Relaxed structures: monolayer ZrSe3 on Ni(100)

The learned potential PET-MAD placed the sheet on the contact. DFT then relaxed the sheet and the contact's outer planes.

The sheet on a slab of the contact (Ni50Se18Zr6), relaxed in r2SCAN+rVV10:
74
Lattice="0 5.4483 0 -11.2832 0 0 0 0 28.8854" pbc="T T F"
Ni -5.642 0 6.96
Ni 0 0 6.96
Ni -9.027 1.09 6.96
Ni -3.385 1.09 6.96
Ni -6.77 2.179 6.96
Ni -1.128 2.179 6.96
Ni -10.155 3.269 6.96
Ni -4.513 3.269 6.96
Ni -7.898 4.359 6.96
Ni -2.257 4.359 6.96
Ni -7.334 0.545 8.604
Ni -1.692 0.545 8.604
Ni -10.719 1.635 8.604
Ni -5.077 1.635 8.604
Ni -8.462 2.724 8.604
Ni -2.821 2.724 8.604
Ni -6.206 3.814 8.604
Ni -0.564 3.814 8.604
Ni -9.591 4.903 8.604
Ni -3.949 4.903 8.604
Ni -5.642 0 10.336
Ni 0 0 10.336
Ni -9.027 1.09 10.336
Ni -3.385 1.09 10.336
Ni -6.77 2.179 10.336
Ni -1.128 2.179 10.336
Ni -10.155 3.269 10.336
Ni -4.513 3.269 10.336
Ni -7.898 4.359 10.336
Ni -2.257 4.359 10.336
Ni -5.075 1.634 12.023
Ni -6.195 3.784 12.046
Ni -0.585 3.812 12.033
Ni -9.567 4.905 12.034
Ni -3.956 4.932 12.044
Ni -7.341 0.55 12.056
Ni -1.697 0.561 12.054
Ni -10.719 1.634 12.058
Ni -8.455 2.707 12.055
Ni -2.813 2.719 12.056
Ni -10.107 3.29 13.66
Ni -4.584 3.272 13.701
Ni -7.88 4.313 13.74
Ni -2.268 4.402 13.739
Ni -5.563 5.443 13.697
Ni -0.045 5.424 13.663
Ni -3.389 1.124 13.846
Ni -6.762 2.141 13.845
Ni -9.063 1.055 13.862
Ni -1.083 2.211 13.856
Se -7.113 0.375 15.418
Se -3.011 2.883 15.414
Se -10.713 0.255 15.847
Se -3.124 0.154 15.92
Se -10.677 3.012 15.852
Se -6.98 3.107 15.923
Zr -5.054 1.628 17.198
Zr -8.827 1.62 17.311
Zr -1.28 1.646 17.307
Se -5.053 4.354 18.246
Se -8.808 4.361 18.318
Se -1.296 4.351 18.316
Se -6.887 1.6 19.239
Se -3.218 1.661 19.237
Se -10.696 1.631 19.305
Zr -6.917 4.34 20.265
Zr -10.693 4.354 20.295
Zr -3.186 4.368 20.264
Se -8.795 0.067 21.91
Se -5.057 0.094 21.877
Se -1.304 0.105 21.876
Se -8.8 3.152 21.875
Se -5.045 3.164 21.877
Se -1.308 3.191 21.907

The sheet on a slab of the contact (Ni60Se18Zr6), relaxed in r2SCAN+rVV10:
84
Lattice="0 5.4483 0 -11.2832 0 0 0 0 30.5845" pbc="T T F"
Ni -7.334 0.545 6.956
Ni -1.692 0.545 6.956
Ni -10.719 1.635 6.956
Ni -5.077 1.635 6.956
Ni -8.462 2.724 6.956
Ni -2.821 2.724 6.956
Ni -6.206 3.814 6.956
Ni -0.564 3.814 6.956
Ni -9.591 4.903 6.956
Ni -3.949 4.903 6.956
Ni -5.642 0 8.599
Ni 0 0 8.599
Ni -9.027 1.09 8.599
Ni -3.385 1.09 8.599
Ni -6.77 2.179 8.599
Ni -1.128 2.179 8.599
Ni -10.155 3.269 8.599
Ni -4.513 3.269 8.599
Ni -7.898 4.359 8.599
Ni -2.257 4.359 8.599
Ni -7.334 0.545 10.329
Ni -1.692 0.545 10.329
Ni -10.719 1.635 10.329
Ni -5.077 1.635 10.329
Ni -8.462 2.724 10.329
Ni -2.821 2.724 10.329
Ni -6.206 3.814 10.329
Ni -0.564 3.814 10.329
Ni -9.591 4.903 10.329
Ni -3.949 4.903 10.329
Ni -5.642 0 12.041
Ni 0 0 12.041
Ni -9.027 1.09 12.041
Ni -3.385 1.09 12.041
Ni -6.77 2.179 12.041
Ni -1.128 2.179 12.041
Ni -10.155 3.269 12.041
Ni -4.513 3.269 12.041
Ni -7.898 4.359 12.041
Ni -2.257 4.359 12.041
Ni -5.076 1.634 13.725
Ni -6.195 3.786 13.749
Ni -0.584 3.811 13.735
Ni -9.568 4.905 13.736
Ni -3.956 4.929 13.747
Ni -7.344 0.548 13.76
Ni -1.696 0.559 13.756
Ni -10.719 1.634 13.762
Ni -8.456 2.709 13.756
Ni -2.811 2.72 13.76
Ni -10.109 3.289 15.366
Ni -4.582 3.271 15.406
Ni -7.879 4.314 15.445
Ni -2.269 4.401 15.442
Ni -5.567 5.445 15.402
Ni -0.043 5.424 15.368
Ni -3.388 1.126 15.536
Ni -6.764 2.138 15.535
Ni -9.059 1.054 15.561
Ni -1.088 2.213 15.556
Se -7.098 0.367 17.139
Se -3.024 2.892 17.134
Se -10.712 0.256 17.547
Se -3.12 0.157 17.613
Se -10.679 3.012 17.552
Se -6.986 3.106 17.614
Zr -5.054 1.629 18.898
Zr -8.827 1.619 19.012
Zr -1.281 1.648 19.008
Se -5.053 4.355 19.947
Se -8.809 4.361 20.018
Se -1.296 4.352 20.016
Se -6.887 1.602 20.939
Se -3.219 1.66 20.937
Se -10.696 1.631 21.004
Zr -6.917 4.341 21.965
Zr -10.694 4.355 21.995
Zr -3.186 4.369 21.963
Se -8.796 0.069 23.609
Se -5.057 0.095 23.577
Se -1.304 0.106 23.576
Se -8.8 3.154 23.575
Se -5.046 3.165 23.577
Se -1.309 3.191 23.606
